Relaxed structures from a DFT study of ZrCp(NMe2)3 adsorbed on hydroxylated wurtzite ZnO(10-10), with 3.0 terminal OH, 3.0 bridging OH and 3.0 H2O per nm²

They can include metastable forms and reference structures, such as a clean host or a free molecule. Learned potentials proposed many of the starting structures, and made any amorphous part.

A slab (C11H55N3O80Zn64Zr), relaxed in r2SCAN+rVV10 with the first 88 atoms held:
214
Lattice="12.9027 0 0 0 10.3924 0 0 0 38" pbc="T T F"
H 1.854 4.167 5.003
H 8.318 4.17 5.008
H 1.847 9.373 5
H 8.319 9.37 5.009
H 6.069 4.037 5.57
H 12.515 4.037 5.569
H 6.075 9.238 5.571
H 12.517 9.236 5.568
O 1.286 4.003 5.761
O 5.088 4.026 5.765
O 7.744 4.007 5.762
O 11.533 4.026 5.764
O 1.282 9.206 5.76
O 5.092 9.226 5.764
O 7.747 9.205 5.763
O 11.533 9.224 5.76
H 4.942 3.122 6.176
H 11.389 3.121 6.174
H 4.946 8.321 6.171
H 11.388 8.32 6.169
H 1.544 2.453 6.562
H 7.999 2.456 6.565
H 1.546 7.647 6.561
H 8.002 7.651 6.565
O 4.84 1.925 7.349
O 11.291 1.925 7.347
Zn 1.596 5.087 7.326
Zn 8.048 5.091 7.327
O 4.841 7.121 7.347
O 11.292 7.121 7.347
Zn 1.595 10.286 7.326
Zn 8.048 10.287 7.33
Zn 4.858 0.016 7.388
Zn 11.307 0.016 7.384
O 1.598 1.899 7.387
O 8.049 1.902 7.389
Zn 4.857 5.213 7.388
Zn 11.308 5.212 7.388
O 1.599 7.095 7.386
O 8.051 7.097 7.39
Zn 3.285 2.573 8.286
Zn 6.37 2.577 8.334
Zn 9.738 2.574 8.288
Zn 12.822 2.575 8.333
O 3.223 4.545 8.29
O 9.675 4.546 8.292
Zn 3.287 7.769 8.285
Zn 6.372 7.772 8.333
Zn 9.739 7.77 8.288
Zn 12.823 7.772 8.332
O 3.223 9.742 8.289
O 9.676 9.742 8.292
O 0.008 4.541 8.365
O 6.46 4.542 8.366
O 0.007 9.737 8.365
O 6.46 9.737 8.367
O 3.217 1.942 10.145
O 9.669 1.943 10.146
O 3.217 7.139 10.144
O 9.669 7.139 10.147
O 0 1.941 10.18
O 6.451 1.942 10.181
Zn 0.002 5.164 10.217
Zn 3.221 5.161 10.169
Zn 6.453 5.164 10.218
Zn 9.673 5.161 10.171
O 0 7.138 10.18
O 6.451 7.138 10.181
Zn 0.001 10.359 10.217
Zn 3.221 10.357 10.169
Zn 6.452 10.36 10.218
Zn 9.673 10.357 10.171
Zn 1.617 2.58 11.08
Zn 4.825 2.575 11.082
Zn 8.068 2.58 11.08
Zn 11.278 2.576 11.082
O 1.624 4.546 11.136
O 4.824 4.545 11.131
O 8.075 4.546 11.136
O 11.277 4.545 11.132
Zn 1.617 7.777 11.079
Zn 4.826 7.771 11.081
Zn 8.068 7.777 11.08
Zn 11.279 7.772 11.082
O 1.623 9.742 11.136
O 4.824 9.74 11.131
O 8.075 9.743 11.136
O 11.276 9.74 11.132
O 8.048 1.963 12.95
O 8.05 7.153 12.94
O 1.606 1.963 12.953
O 4.836 1.962 12.957
O 11.296 1.957 12.955
Zn 1.62 5.196 12.988
Zn 4.838 5.178 12.991
Zn 8.05 5.186 12.99
Zn 11.293 5.188 12.978
O 1.611 7.163 12.962
O 4.82 7.151 12.96
O 11.301 7.159 12.959
Zn 1.618 10.384 12.989
Zn 4.832 10.38 12.984
Zn 8.056 10.388 12.985
Zn 11.292 10.377 12.983
Zn 0.001 2.578 13.904
Zn 3.22 2.602 13.881
Zn 6.447 2.579 13.916
Zn 9.667 2.578 13.868
O 9.676 4.55 13.889
O 0.006 4.556 13.918
O 3.216 4.576 13.938
O 6.451 4.553 13.93
Zn 0.008 7.78 13.914
Zn 3.22 7.76 13.936
Zn 6.441 7.775 13.893
Zn 9.662 7.779 13.861
O 3.22 9.733 13.904
O 0.005 9.757 13.923
O 6.45 9.753 13.91
O 9.671 9.751 13.897
O 3.207 1.937 15.714
O 9.661 1.961 15.719
Zn 9.735 5.178 15.729
O 9.662 7.142 15.704
O 6.457 7.163 15.743
Zn 3.308 10.361 15.746
Zn 9.737 10.388 15.741
O 6.461 1.932 15.781
O 12.895 1.971 15.787
Zn 3.34 5.222 15.795
Zn 6.367 5.203 15.8
Zn 12.828 5.201 15.755
O 0.004 7.164 15.798
O 3.192 7.179 15.823
Zn 6.389 10.352 15.775
Zn 12.831 10.387 15.777
Zn 1.629 2.481 16.737
Zn 4.826 2.595 16.676
Zn 11.261 2.622 16.69
O 1.615 4.521 16.7
O 4.839 4.486 16.713
O 8.073 4.509 16.684
O 11.289 4.537 16.72
Zn 8.057 7.67 16.747
Zn 11.246 7.838 16.653
O 1.613 9.745 16.697
O 4.838 9.735 16.734
O 8.076 9.689 16.688
O 11.278 9.742 16.719
Zn 8.065 2.505 16.755
Zn 1.618 7.729 16.811
Zn 4.87 7.813 16.831
H 8.136 5.079 17.501
H 8.121 10.236 17.514
H 1.651 10.317 17.511
H 1.613 4.944 17.574
H 11.143 5.677 17.794
H 4.73 0.516 17.872
H 11.179 0.548 17.912
H 4.957 5.835 18.064
O 1.923 1.436 18.332
O 4.591 1.415 18.311
O 8.389 1.43 18.325
O 11.03 1.45 18.323
O 8.39 6.607 18.32
O 11.052 6.58 18.256
O 4.991 6.751 18.394
H 3.609 1.438 18.499
H 10.043 1.46 18.509
H 10.089 6.626 18.519
H 0.195 6.982 18.55
O 1.161 7.078 18.61
H 0.123 4.4 18.881
H 7.662 6.686 18.947
H 7.813 1.593 19.077
H 1.39 1.682 19.094
H 12.851 9.18 19.138
H 2.511 9.103 19.225
H 2.798 4.196 19.38
H 3.821 7.089 19.47
H 11.138 8.875 19.476
H 4.203 9.371 19.682
C 0.616 4.41 19.845
C 12.124 9.034 19.94
C 3.245 8.959 20.018
C 2.003 4.306 20.108
N 3.38 7.524 20.33
H 12.058 9.976 20.505
Zr 1.268 6.724 20.845
N 12.5 7.937 20.803
H 2.921 9.512 20.903
H 5.383 7.695 20.97
C 12.844 4.56 21.074
H 11.777 4.675 21.195
C 4.42 7.351 21.359
H 10.526 7.447 21.375
C 2.181 4.385 21.507
H 4.51 6.298 21.621
C 11.488 7.742 21.823
H 3.127 4.322 22.024
C 0.908 4.545 22.106
H 4.157 7.915 22.252
H 11.313 8.664 22.396
H 0.864 9.319 22.392
H 11.788 6.968 22.533
N 1.666 7.412 22.798
H 0.705 4.637 23.161
C 1.395 8.787 23.18
H 2.325 9.339 23.401
H 2.638 5.753 23.681
C 2.316 6.764 23.919
H 0.786 8.831 24.097
H 3.207 7.321 24.252
H 1.644 6.712 24.792

A slab (C11H55N3O80Zn64Zr), relaxed in r2SCAN+rVV10 with the first 88 atoms held:
214
Lattice="12.9027 0 0 0 10.3924 0 0 0 38" pbc="T T F"
H 1.854 4.167 5.003
H 8.318 4.17 5.008
H 1.847 9.373 5
H 8.319 9.37 5.009
H 6.069 4.037 5.57
H 12.515 4.037 5.569
H 6.075 9.238 5.571
H 12.517 9.236 5.568
O 1.286 4.003 5.761
O 5.088 4.026 5.765
O 7.744 4.007 5.762
O 11.533 4.026 5.764
O 1.282 9.206 5.76
O 5.092 9.226 5.764
O 7.747 9.205 5.763
O 11.533 9.224 5.76
H 4.942 3.122 6.176
H 11.389 3.121 6.174
H 4.946 8.321 6.171
H 11.388 8.32 6.169
H 1.544 2.453 6.562
H 7.999 2.456 6.565
H 1.546 7.647 6.561
H 8.002 7.651 6.565
O 4.84 1.925 7.349
O 11.291 1.925 7.347
Zn 1.596 5.087 7.326
Zn 8.048 5.091 7.327
O 4.841 7.121 7.347
O 11.292 7.121 7.347
Zn 1.595 10.286 7.326
Zn 8.048 10.287 7.33
Zn 4.858 0.016 7.388
Zn 11.307 0.016 7.384
O 1.598 1.899 7.387
O 8.049 1.902 7.389
Zn 4.857 5.213 7.388
Zn 11.308 5.212 7.388
O 1.599 7.095 7.386
O 8.051 7.097 7.39
Zn 3.285 2.573 8.286
Zn 6.37 2.577 8.334
Zn 9.738 2.574 8.288
Zn 12.822 2.575 8.333
O 3.223 4.545 8.29
O 9.675 4.546 8.292
Zn 3.287 7.769 8.285
Zn 6.372 7.772 8.333
Zn 9.739 7.77 8.288
Zn 12.823 7.772 8.332
O 3.223 9.742 8.289
O 9.676 9.742 8.292
O 0.008 4.541 8.365
O 6.46 4.542 8.366
O 0.007 9.737 8.365
O 6.46 9.737 8.367
O 3.217 1.942 10.145
O 9.669 1.943 10.146
O 3.217 7.139 10.144
O 9.669 7.139 10.147
O 0 1.941 10.18
O 6.451 1.942 10.181
Zn 0.002 5.164 10.217
Zn 3.221 5.161 10.169
Zn 6.453 5.164 10.218
Zn 9.673 5.161 10.171
O 0 7.138 10.18
O 6.451 7.138 10.181
Zn 0.001 10.359 10.217
Zn 3.221 10.357 10.169
Zn 6.452 10.36 10.218
Zn 9.673 10.357 10.171
Zn 1.617 2.58 11.08
Zn 4.825 2.575 11.082
Zn 8.068 2.58 11.08
Zn 11.278 2.576 11.082
O 1.624 4.546 11.136
O 4.824 4.545 11.131
O 8.075 4.546 11.136
O 11.277 4.545 11.132
Zn 1.617 7.777 11.079
Zn 4.826 7.771 11.081
Zn 8.068 7.777 11.08
Zn 11.279 7.772 11.082
O 1.623 9.742 11.136
O 4.824 9.74 11.131
O 8.075 9.743 11.136
O 11.276 9.74 11.132
O 1.598 7.16 12.945
Zn 1.614 -0.001 12.988
Zn 8.056 0.001 12.989
O 1.61 1.967 12.958
O 4.848 1.961 12.968
O 8.034 1.97 12.966
O 11.284 1.962 12.954
Zn 1.607 5.192 12.982
Zn 4.845 5.181 12.984
Zn 8.06 5.19 12.986
Zn 11.29 5.187 12.98
O 4.844 7.158 12.96
O 8.047 7.16 12.952
O 11.291 7.157 12.953
Zn 4.842 10.38 12.989
Zn 11.292 10.383 12.979
Zn 3.229 2.564 13.909
Zn 9.659 2.584 13.88
Zn 12.899 2.587 13.893
O 3.217 4.537 13.873
O 6.46 4.545 13.915
O 0 4.563 13.919
O 9.675 4.556 13.899
Zn 3.213 7.804 13.859
Zn 6.451 7.793 13.913
Zn 9.667 7.783 13.869
Zn 12.9 7.778 13.902
O 0.003 9.753 13.913
O 3.22 9.773 13.919
O 6.457 9.77 13.939
O 9.673 9.755 13.896
Zn 6.438 2.568 13.967
O 9.656 1.963 15.733
Zn 3.27 5.189 15.7
Zn 9.767 5.193 15.739
O 3.174 7.152 15.694
O 9.671 7.157 15.717
Zn 9.759 10.39 15.738
Zn 3.317 0.001 15.789
Zn 6.368 0.008 15.811
O 3.23 1.966 15.779
O 12.888 1.966 15.761
Zn 6.408 5.178 15.764
Zn 12.83 5.192 15.775
O 6.465 7.151 15.784
O 12.89 7.162 15.776
Zn 12.841 10.387 15.765
O 6.418 1.988 15.878
Zn 4.798 7.8 16.633
Zn 1.603 2.508 16.743
Zn 11.273 2.635 16.688
O 1.612 4.513 16.675
O 8.095 4.505 16.686
O 11.29 4.544 16.739
O 4.822 4.573 16.657
Zn 1.606 7.715 16.745
Zn 8.082 7.72 16.742
Zn 11.271 7.836 16.688
O 1.612 9.717 16.693
O 4.838 9.699 16.71
O 8.08 9.721 16.675
O 11.294 9.744 16.724
Zn 8.086 2.483 16.807
Zn 4.785 2.646 16.831
H 1.655 5.068 17.498
H 8.155 5.07 17.496
H 1.622 10.287 17.511
H 8.163 10.269 17.504
H 4.64 5.666 17.75
H 11.237 0.535 17.879
H 11.208 5.749 17.906
O 4.512 6.561 18.229
O 1.711 1.431 18.343
O 8.46 1.362 18.349
O 11.099 1.434 18.312
O 1.865 6.618 18.314
O 8.433 6.667 18.322
O 11.072 6.653 18.32
H 3.537 6.584 18.447
H 10.111 1.431 18.502
H 10.088 6.675 18.51
H 6.226 4.753 18.612
H 5.129 0.119 18.695
H 3.421 1.896 18.698
O 4.366 2.176 18.713
H 6.14 8.465 18.742
H 0.931 1.553 18.894
H 6.735 3.098 18.926
H 3.7 8.746 18.909
H 1.253 6.77 19.04
H 7.866 6.827 19.081
H 7.997 1.443 19.199
C 6.647 4.099 19.38
H 7.207 9.649 19.542
H 7.678 4.425 19.587
C 6.249 9.134 19.602
N 5.157 10.115 19.638
C 3.863 9.419 19.753
H 3.05 10.144 19.767
H 5.415 6.114 20.41
H 6.236 8.518 20.503
N 5.822 4.062 20.563
Zr 5.228 2.115 20.708
H 3.842 8.825 20.669
H 2.12 1.601 20.914
H 8.233 3.291 21.111
C 5.731 5.373 21.156
N 7.17 1.469 21.288
H 9.246 1.868 21.385
C 2.894 1.846 21.625
C 8.283 2.341 21.635
H 2.909 4.069 21.588
H 6.705 5.697 21.56
H 8.197 10.041 21.693
C 7.335 0.237 22.041
C 3.307 3.147 21.984
H 5.011 5.388 21.972
H 6.449 9.999 21.98
C 3.705 0.922 22.333
H 3.636 10.24 22.281
H 8.305 2.555 22.715
C 4.372 3.024 22.912
H 7.512 0.453 23.108
C 4.608 1.653 23.134
H 4.922 3.83 23.37
H 5.362 1.238 23.784

The free adsorbate (C11H23N3Zr), relaxed in r2SCAN+rVV10:
38
C11H23N3Zr
Zr -0.034 -0.06 0.23
C 0.314 0.31 2.761
C 0.862 -0.964 2.478
C -0.199 -1.829 2.126
C -1.402 -1.088 2.187
C -1.084 0.233 2.58
H 0.873 1.186 3.057
H 1.908 -1.227 2.53
H -0.107 -2.868 1.848
H -2.393 -1.461 1.979
H -1.79 1.038 2.713
C 2.17 1.995 -0.746
N 1.817 0.662 -0.313
C 2.993 -0.156 -0.11
H 2.801 2.515 -0.007
H 2.738 1.97 -1.689
H 1.273 2.592 -0.912
H 3.65 0.241 0.681
H 3.594 -0.224 -1.029
H 2.718 -1.179 0.166
C -2.238 1.387 -1.495
N -1.276 1.451 -0.415
C -1.375 2.704 0.301
H -3.271 1.483 -1.127
H -2.078 2.2 -2.219
H -2.15 0.439 -2.026
H -1.197 3.56 -0.366
H -2.37 2.847 0.753
H -0.634 2.76 1.104
C 0.53 -1.896 -2.22
N -0.363 -1.588 -1.119
C -1.425 -2.568 -1.042
H -0.009 -1.897 -3.179
H 0.984 -2.893 -2.107
H 1.331 -1.159 -2.286
H -2.017 -2.585 -1.969
H -1.034 -3.587 -0.892
H -2.11 -2.347 -0.223
